Relaxed structures from a DFT study of Al at the coincidence interface of Mo(110) with Si-terminated 3C-SiC(111)

They can include metastable forms and reference structures, such as a clean host or a free molecule. Learned potentials proposed many of the starting structures, and made any amorphous part.

A slab (AlC40Mo70Si40, net moment 6.8 μB), relaxed in r2SCAN with the first 32 atoms held:
151
Lattice="-2.7286 7.7175 0 -10.9142 0 0 0 0 34.14" pbc="T T F"
Si -5.492 0.038 13.994
Si -0.035 0.038 13.994
Si -10.912 3.148 14.042
Si -5.455 3.148 14.042
Si -8.202 4.701 14.045
Si -2.745 4.701 14.045
Si -10.917 6.227 13.978
Si -5.46 6.227 13.978
Si -8.182 1.572 14.055
Si -2.725 1.572 14.055
C -7.278 0.025 14.513
C -1.821 0.025 14.513
C -10.006 4.699 14.537
C -4.549 4.699 14.537
C -12.711 6.24 14.628
C -7.254 6.24 14.628
C -7.26 3.145 14.731
C -1.803 3.145 14.731
C -10.028 1.592 14.758
C -4.571 1.592 14.758
Mo -12.339 5.031 16.548
Mo -6.882 5.031 16.548
Mo -11.343 2.441 16.65
Mo -8.581 2.448 16.601
Mo -5.886 2.441 16.65
Mo -3.124 2.448 16.601
Mo -13.046 7.61 16.584
Mo -10.358 7.602 16.65
Mo -7.589 7.61 16.584
Mo -4.901 7.602 16.65
Mo -9.587 5.02 16.657
Mo -4.13 5.02 16.657
Al -10.05 1.593 4.818
Si -5.511 0.049 6.496
Si -0.043 0.062 6.49
Si -8.261 1.591 6.491
Si -2.783 1.591 6.495
Si -10.96 3.123 6.49
Si -5.514 3.135 6.497
Si -8.241 4.677 6.494
Si -2.78 4.679 6.495
Si -10.967 6.222 6.492
Si -5.509 6.223 6.495
C -1.859 0.048 7.086
C -7.324 0.051 7.085
C -4.595 1.593 7.096
C -7.327 3.13 7.088
C -1.862 3.134 7.087
C -10.051 4.677 7.089
C -4.592 4.678 7.092
C -12.777 6.224 7.088
C -7.32 6.222 7.09
C -10.054 1.594 7.201
Si -7.315 0.049 8.992
Si -1.852 0.049 8.993
Si -10.045 1.594 9.039
Si -4.588 1.594 8.999
Si -7.321 3.132 8.995
Si -1.857 3.132 8.994
Si -10.042 4.676 8.994
Si -4.584 4.678 8.996
Si -12.766 6.224 8.992
Si -7.311 6.222 8.994
C -9.119 0.049 9.618
C -3.664 0.053 9.601
C -6.402 1.591 9.615
C -0.95 1.591 9.631
C -9.126 3.142 9.633
C -3.67 3.137 9.616
C -11.853 4.673 9.602
C -6.396 4.671 9.602
C -9.12 6.222 9.605
C -3.661 6.222 9.607
Si -9.109 0.046 11.503
Si -3.655 0.05 11.495
Si -6.395 1.594 11.514
Si -0.942 1.593 11.521
Si -9.119 3.144 11.525
Si -3.664 3.14 11.518
Si -11.844 4.674 11.499
Si -6.387 4.675 11.498
Si -9.115 6.217 11.504
Si -3.657 6.218 11.505
C -10.914 0.052 12.113
C -5.457 0.053 12.109
C -8.213 1.605 12.145
C -2.759 1.604 12.146
C -10.937 3.124 12.141
C -5.48 3.124 12.137
C -8.183 4.678 12.134
C -2.728 4.675 12.13
C -10.932 6.216 12.085
C -5.476 6.22 12.081
Mo -9.496 1.161 18.833
Mo -6.761 1.179 18.796
Mo -4.041 1.16 18.834
Mo -1.302 1.177 18.792
Mo -10.442 3.725 18.786
Mo -7.707 3.746 18.821
Mo -4.986 3.727 18.783
Mo -2.249 3.745 18.822
Mo -11.346 6.299 18.824
Mo -8.592 6.313 18.837
Mo -5.893 6.299 18.827
Mo -3.131 6.313 18.839
Mo -11.334 2.451 21.038
Mo -8.604 2.451 21.036
Mo -5.872 2.451 21.038
Mo -3.147 2.451 21.014
Mo -12.23 5.016 21.046
Mo -6.783 5.022 21.03
Mo -13.15 7.594 21.026
Mo -7.703 7.6 21.042
Mo -9.512 5.036 21.053
Mo -4.053 5.028 21.052
Mo -10.423 7.585 21.06
Mo -4.968 7.592 21.059
Mo -6.786 1.149 23.275
Mo -9.515 1.165 23.275
Mo -4.065 1.156 23.276
Mo -1.328 1.167 23.25
Mo -7.694 3.736 23.274
Mo -4.964 3.733 23.255
Mo -2.229 3.746 23.274
Mo -10.42 3.751 23.279
Mo -11.332 6.319 23.285
Mo -8.604 6.299 23.288
Mo -5.883 6.312 23.254
Mo -3.139 6.306 23.256
Mo -8.603 2.45 25.471
Mo -5.891 2.445 25.495
Mo -11.316 2.457 25.495
Mo -3.146 2.45 25.511
Mo -12.246 5.035 25.541
Mo -9.524 5.028 25.524
Mo -6.797 5.028 25.505
Mo -4.065 5.027 25.479
Mo -13.139 7.589 25.504
Mo -10.413 7.591 25.523
Mo -7.691 7.584 25.541
Mo -4.957 7.591 25.48
Mo -1.293 1.122 27.63
Mo -9.601 1.227 27.611
Mo -4.001 1.184 27.569
Mo -6.818 1.297 27.572
Mo -10.392 3.605 27.568
Mo -7.604 3.674 27.613
Mo -2.293 3.717 27.569
Mo -5.002 3.779 27.63
Mo -5.765 6.289 27.635
Mo -3.257 6.331 27.633
